Relaxed surfaces of MoNbSi4 (P4/mmm)

Miller indices refer to the conventional cell with roughly a = 3.2 Å, c = 8.0 Å. A slab's termination, or an adsorbate's site, needn't be the most stable one. Unless it was free, the lattice is the bulk crystal's, which may come from another functional.

A (110) slab (5 Mo, 5 Nb and 20 Si atoms), relaxed in r2SCAN:
30
Lattice="4.571 0 0 0 8.0231 0 0 0 23.9221" pbc="T T F"
Nb 2.286 4.012 7.322
Si 0 2.616 7.398
Si 0 5.407 7.398
Mo 0 0 7.535
Si 2.286 1.252 7.472
Si 2.286 6.771 7.472
Si 2.286 2.669 9.628
Si 2.286 5.354 9.628
Mo 2.286 0 9.726
Si 0 1.301 9.684
Nb 0 4.012 9.653
Si 0 6.722 9.684
Mo 0 0 11.961
Si 2.286 1.323 11.961
Si 0 2.649 11.961
Nb 2.286 4.012 11.961
Si 0 5.374 11.961
Si 2.286 6.7 11.961
Mo 2.286 0 14.196
Si 0 1.301 14.238
Si 0 6.722 14.238
Si 2.286 2.669 14.294
Nb 0 4.012 14.269
Si 2.286 5.354 14.294
Mo 0 0 16.387
Si 2.286 1.252 16.45
Si 2.286 6.771 16.45
Si 0 2.616 16.524
Si 0 5.407 16.524
Nb 2.286 4.012 16.6

A (101) slab (5 Mo, 5 Nb and 20 Si atoms), relaxed in r2SCAN:
30
Lattice="3.2322 0 0 0 8.6497 0 0 0 28.7992" pbc="T T F"
Si 1.616 0.494 7.598
Si 0 5.002 7.624
Nb 1.616 3.082 8.373
Mo 0 7.397 8.507
Si 0 1.258 9.336
Si 1.616 5.634 9.407
Si 0 3.814 10.389
Si 1.616 8.054 10.384
Nb 1.616 1.923 11.384
Mo 0 6.234 11.417
Si 0 0.031 12.384
Si 1.616 4.422 12.417
Si 0 2.585 13.409
Si 1.616 6.838 13.388
Nb 1.616 0.701 14.4
Mo 0 5.026 14.4
Si 1.616 3.215 15.411
Si 0 7.468 15.39
Si 0 1.372 16.415
Si 1.616 5.63 16.382
Mo 0 3.818 17.382
Nb 1.616 8.13 17.415
Si 1.616 1.998 18.416
Si 0 6.238 18.411
Si 1.616 4.419 19.392
Si 0 0.145 19.463
Mo 0 2.656 20.293
Nb 1.616 6.971 20.426
Si 1.616 0.909 21.201
Si 0 5.05 21.175

A (001) slab (2 Mo, 2 Nb and 8 Si atoms), relaxed in r2SCAN with the first 4 atoms held:
12
Lattice="3.2322 0 0 0 3.2322 0 0 0 29.4939" pbc="T T F"
Nb 1.616 1.616 12.701
Si 0 0 14.081
Si 1.616 1.616 15.413
Mo 0 0 16.713
Si 1.616 1.616 7.541
Mo 0 0 8.715
Si 1.616 1.616 10.023
Si 0 0 11.315
Si 1.616 1.616 18.005
Si 0 0 19.316
Nb 1.616 1.616 20.707
Si 0 0 21.856

A (102) slab (5 Mo, 5 Nb and 20 Si atoms), relaxed in r2SCAN with the first 11 atoms held:
30
Lattice="3.2322 0 0 0 10.3034 0 0 0 26.942" pbc="T T F"
Mo 0 4.22 11.558
Si 1.616 2.194 12.001
Si 0 0.142 12.424
Nb 1.616 8.357 12.817
Si 0 6.269 13.209
Si 1.616 4.218 13.632
Mo 0 2.192 14.075
Si 1.616 0.166 14.518
Si 0 8.418 14.941
Nb 1.616 6.329 15.333
Si 0 4.241 15.726
Si 0 4.22 7.529
Nb 1.616 2.161 7.791
Si 0 0.136 8.197
Si 1.616 8.188 8.718
Mo 0 6.233 9.098
Si 1.616 4.253 9.437
Si 0 2.205 9.88
Nb 1.616 0.089 10.254
Si 0 8.311 10.702
Si 1.616 6.255 11.1
Si 1.616 2.195 16.148
Mo 0 0.189 16.583
Si 1.616 8.427 17.026
Si 0 6.37 17.503
Nb 1.616 4.303 17.892
Si 0 2.223 18.128
Si 1.616 0.161 18.627
Mo 0 8.474 18.989
Si 1.616 6.569 19.4

A (103) slab (5 Mo, 5 Nb and 20 Si atoms), relaxed in r2SCAN:
30
Lattice="3.2322 0 0 0 12.5855 0 0 0 23.0875" pbc="T T F"
Si 0 1.885 7.412
Nb 1.616 3.947 7.424
Si 1.616 8.074 7.51
Si 1.616 12.034 7.466
Si 0 6.006 7.557
Mo 0 10.09 7.552
Nb 1.616 1.329 9.382
Si 0 11.764 9.446
Si 0 3.479 9.466
Si 1.616 5.562 9.514
Mo 0 7.603 9.537
Si 1.616 9.698 9.491
Si 0 0.948 11.501
Si 1.616 3.031 11.527
Mo 0 5.115 11.544
Nb 1.616 11.407 11.544
Si 1.616 7.199 11.561
Si 0 9.281 11.587
Si 1.616 0.531 13.596
Mo 0 2.627 13.551
Si 1.616 4.668 13.573
Si 0 6.75 13.622
Si 0 11.051 13.642
Nb 1.616 8.9 13.705
Mo 0 0.139 15.535
Si 0 4.224 15.53
Si 1.616 2.155 15.577
Si 1.616 10.781 15.621
Nb 1.616 6.282 15.663
Si 0 8.344 15.676
